Relaxed crystal structures

Lu2UO6 (P2/c), relaxed in r2SCAN:
{"group": "P2/c", "cell": {"a": 7.418, "b": 5.26, "c": 11.729, "beta": 108.32}, "sites": [["Lu", "2e", 0, 0.7455, 0.25], ["Lu", "2f", 0.5, 0.7347, 0.25], ["Lu", "4g", 0.1648, 0.2424, 0.083], ["U", "4g", 0.3234, 0.2471, 0.4105], ["O", "4g", 0.0988, 0.4856, 0.423], ["O", "4g", 0.5697, 0.47, 0.4162], ["O", "4g", 0.2643, 1.0043, 0.2562], ["O", "4g", 0.4125, 0.0307, 0.5745], ["O", "4g", 0.0861, 0.0021, 0.412], ["O", "4g", 0.2443, 0.4889, 0.2513]]}

Lu2UO6 (P321), relaxed in r2SCAN:
{"group": "P321", "cell": {"a": 9.406, "c": 4.974}, "sites": [["Lu", "3e", 0.3681, 0, 0], ["Lu", "3f", 0.705, 0, 0.5], ["U", "1a", 0, 0, 0], ["U", "2d", "1/3", "2/3", 0.5003], ["O", "6g", 0.1239, 0.909, 0.7779], ["O", "6g", 0.4197, 0.5387, 0.7254], ["O", "6g", 0.2314, 0.7808, 0.2751]]}
